Relaxed surfaces of Cu3Ga (Pmmn)

Miller indices refer to the conventional cell with roughly a = 4.2 Å, b = 5.2 Å, c = 4.5 Å. A slab's termination, or an adsorbate's site, needn't be the most stable one. Unless it was free, the lattice is the bulk crystal's, which may come from another functional.

A (001) slab (12 Cu and 4 Ga atoms), relaxed in r2SCAN:
16
Lattice="4.1923 0 0 0 5.191 0 0 0 21.5478" pbc="T T F"
Ga 1.048 1.298 7.136
Cu 1.048 3.893 7.176
Cu 3.144 0.008 7.742
Cu 3.144 2.587 7.742
Cu 1.048 2.601 9.329
Cu 1.048 5.186 9.329
Cu 3.144 1.298 9.984
Ga 3.144 3.893 9.993
Ga 1.048 1.298 11.555
Cu 1.048 3.893 11.564
Cu 3.144 0.005 12.219
Cu 3.144 2.59 12.219
Cu 1.048 2.604 13.806
Cu 1.048 5.183 13.806
Cu 3.144 1.298 14.372
Ga 3.144 3.893 14.411

A (001) slab with F added as an adsorbate (24 Cu, 1 F and 8 Ga atoms), relaxed in r2SCAN with the first 16 atoms held:
33
Lattice="4.1923 5.191 0 -4.1923 5.191 0 0 0 21.5478" pbc="T T F"
Ga 1.048 1.298 5.886
Cu -3.144 3.893 5.926
Cu 1.048 3.893 5.926
Ga 1.048 6.489 5.886
Cu -1.048 2.587 6.492
Cu -1.048 5.199 6.492
Cu 3.144 5.199 6.492
Cu -1.048 7.778 6.492
Cu 1.048 2.601 8.079
Cu -3.144 5.186 8.079
Cu 1.048 5.186 8.079
Cu 1.048 7.792 8.079
Cu -1.048 1.298 8.734
Ga -1.048 3.893 8.743
Ga 3.144 3.893 8.743
Cu -1.048 6.489 8.734
Cu 1.047 3.886 10.287
Ga -3.127 6.472 10.29
Ga 1.031 6.472 10.29
Cu 1.049 9.077 10.287
Cu -1.048 2.587 10.944
Cu -1.048 5.205 11.022
Cu 3.144 5.186 10.962
Cu -1.048 7.781 11.079
Cu 1.019 2.579 12.475
Cu -3.15 5.136 12.538
Cu 1.054 5.136 12.538
Cu 1.078 7.77 12.475
Cu -1.048 1.298 13.117
Ga -1.048 3.846 13.203
Cu -1.048 6.37 13.244
Ga 3.144 3.979 13.294
F -1.048 7.866 14.663

A (001) slab with F added as an adsorbate (24 Cu, 1 F and 8 Ga atoms), relaxed in r2SCAN with the first 16 atoms held:
33
Lattice="4.1923 5.191 0 -4.1923 5.191 0 0 0 21.5478" pbc="T T F"
Ga 1.048 1.298 5.886
Cu -3.144 3.893 5.926
Cu 1.048 3.893 5.926
Ga 1.048 6.489 5.886
Cu -1.048 2.587 6.492
Cu -1.048 5.199 6.492
Cu 3.144 5.199 6.492
Cu -1.048 7.778 6.492
Cu 1.048 2.601 8.079
Cu -3.144 5.186 8.079
Cu 1.048 5.186 8.079
Cu 1.048 7.792 8.079
Cu -1.048 1.298 8.734
Ga -1.048 3.893 8.743
Ga 3.144 3.893 8.743
Cu -1.048 6.489 8.734
Ga 1.048 1.298 10.293
Cu 1.053 3.893 10.281
Ga 1.048 6.489 10.293
Cu 1.043 9.084 10.281
Cu -1.048 2.598 10.951
Cu -1.048 5.188 10.951
Cu 3.144 5.182 11.035
Cu -1.048 7.796 11.035
Cu 1.052 2.616 12.513
Cu -3.148 5.17 12.513
Cu 1.052 5.17 12.513
Cu 1.044 7.807 12.513
Cu -1.048 1.343 13.101
Cu -1.048 6.444 13.101
Ga -1.048 3.893 13.192
Ga 3.144 3.893 13.371
F 3.144 3.893 15.148
